Relaxed structures: GaAs/AlP0.625Sb0.375 on GaAs(110)

Each layer is strained to the substrate's lattice, and an alloy is one quasirandom cell.

Bulk AlP0.625Sb0.375, strained in its (110) plane (AlP0.625Sb0.375), relaxed in r2SCAN+rVV10:
{"group": "Pm", "cell": {"a": 7.992, "b": 8.149, "c": 11.302, "beta": 90.0}, "sites": [["Al", "1a", 0.5014, 0, 0.9765], ["Al", "1a", 0.5245, 0, 0.5142], ["Al", "1a", 0.9801, 0, 0.4938], ["Al", "1a", 0.9988, 0, 0.9707], ["Al", "1b", 0.4994, 0.5, 0.5281], ["Al", "1b", 0.5204, 0.5, 0.9904], ["Al", "1b", 0.9834, 0.5, 0.985], ["Al", "1b", 0.9968, 0.5, 0.5069], ["Al", "2c", 0.2281, 0.2502, 0.2612], ["Al", "2c", 0.2481, 0.2691, 0.7587], ["Al", "2c", 0.7533, 0.252, 0.7468], ["Al", "2c", 0.7679, 0.2709, 0.2453], ["P", "1a", 0.7602, 0, 0.6351], ["P", "1b", 0.2422, 0.5, 0.6326], ["P", "1b", 0.7556, 0.5, 0.6332], ["P", "1b", 0.7573, 0.5, 0.117], ["P", "2c", 0.5062, 0.2563, 0.8681], ["P", "2c", 0.9902, 0.256, 0.3843], ["P", "2c", 0.9949, 0.2563, 0.868], ["Sb", "1a", 0.2448, 0, 0.1186], ["Sb", "1a", 0.2453, 0, 0.6315], ["Sb", "1a", 0.755, 0, 0.1199], ["Sb", "1b", 0.2469, 0.5, 0.1192], ["Sb", "2c", 0.5052, 0.2566, 0.3813]]}

A superlattice of the two layers (32 Al, 32 As, 32 Ga, 20 P and 12 Sb atoms), relaxed in r2SCAN:
128
Lattice="7.9917 0 0 0 11.302 0 0 0 32.2824" pbc="T T T"
Ga 3.987 0.028 0.882
Ga 0.009 5.646 0.937
Ga 0.007 0.065 0.966
As 1.984 4.195 0.989
As 6.015 4.198 1.043
As 1.974 9.934 1.028
As 6.018 9.927 1.003
Ga 3.996 5.555 1.145
As 4.002 1.398 2.946
As 7.989 1.403 3.016
Ga 1.99 2.802 2.997
Ga 6.005 2.814 3.043
As 4 7.072 3.047
As 7.989 7.067 2.951
Ga 1.996 8.485 3.009
Ga 5.997 8.5 3
As 2.002 4.237 4.986
As 5.99 4.243 5.022
Ga 0.001 5.652 4.97
Ga 3.994 5.66 5.031
As 2.001 9.878 5.018
As 5.993 9.882 5.008
Ga 0.002 11.284 5.006
Ga 3.995 11.298 4.971
As 0.002 1.411 6.997
As 3.995 1.411 6.984
Ga 1.997 2.828 6.991
Ga 5.995 2.824 7.015
As 0.003 7.051 6.992
As 3.994 7.058 7.026
Ga 1.998 8.47 7.02
Ga 5.994 8.465 6.998
Ga 0.001 0.003 9
Ga 3.996 0.002 8.998
As 1.997 4.221 9.007
As 5.995 4.226 9.02
Ga 0.002 5.643 9.005
Ga 3.994 5.635 9.006
As 1.996 9.891 9.013
As 5.997 9.894 8.978
As 3.999 1.397 11.022
As 7.989 1.395 11.015
Ga 1.996 2.805 11.011
Ga 5.996 2.817 11.023
As 3.999 7.07 10.977
As 7.989 7.062 11.01
Ga 1.997 8.476 11.012
Ga 5.994 8.486 10.969
Ga 3.994 0.004 13.049
As 2.002 4.238 12.994
As 5.988 4.24 13.017
Ga 0.009 5.646 13.018
Ga 3.985 5.659 12.958
As 2.001 9.878 13.026
As 5.99 9.875 12.975
Ga 0.002 11.289 13.023
Ga 5.993 8.395 14.913
As 0.021 1.438 15.002
Ga 6.005 2.833 15.027
Ga 1.989 2.866 15.021
As 3.972 7.018 14.97
Ga 1.994 8.494 15.044
As 3.975 1.433 15.069
As 0.02 7.018 15.057
Al 3.996 5.458 16.859
Al 0.138 0.105 17.048
P 1.98 4.198 17.004
P 6.019 4.198 16.959
P 1.967 9.928 16.968
Sb 6.005 9.916 17.006
Al 3.838 0.069 17.127
Al 0.011 5.567 17.062
Al 5.996 2.746 18.839
Sb 3.952 6.99 18.945
Al 1.854 8.521 18.855
P 0.042 1.511 18.972
P 3.946 1.507 19.037
Al 1.984 2.887 19.015
P 0.086 6.95 19.036
Al 6.173 8.324 19.045
Al 3.802 5.483 21.041
Al 3.984 0.27 21.098
Al 0.008 0.351 21.064
P 1.916 4.123 21.081
Sb 6.036 4.163 21.05
Al 0.162 5.717 21.101
Sb 1.952 9.959 21.051
Sb 6.039 9.972 21.063
Al 1.974 2.861 23.129
Sb 3.957 6.999 23.133
Al 6.17 8.363 23.109
P 0.039 1.495 23.159
P 3.949 1.494 23.17
Al 6.008 2.733 23.249
P 0.076 6.971 23.163
Al 1.856 8.536 23.257
Al 3.833 0.107 25.138
Al 0.129 0.165 25.138
P 1.955 4.162 25.134
P 6.052 4.165 25.124
Al 4 5.354 25.137
Al 0.022 5.58 25.136
P 1.94 9.978 25.127
Sb 6.015 9.946 25.168
Al 6.009 2.734 26.998
Al 1.854 8.529 26.994
P 0.042 1.504 27.11
P 3.945 1.503 27.1
Al 1.973 2.876 27.148
P 0.078 6.96 27.118
Sb 3.949 6.985 27.154
Al 6.167 8.342 27.213
Al 0.002 0.346 29.198
Al 3.99 0.259 29.16
P 1.912 4.124 29.213
Sb 6.037 4.16 29.194
Al 0.148 5.727 29.195
Sb 1.951 9.962 29.184
Sb 6.04 9.969 29.245
Al 3.809 5.479 29.258
P 3.972 1.461 31.234
Al 1.984 2.814 31.235
P 0.038 7.007 31.24
P 0.018 1.468 31.306
Sb 3.986 7.033 31.326
Al 5.997 2.718 31.376
Al 1.853 8.497 31.36
Al 6.164 8.45 31.357
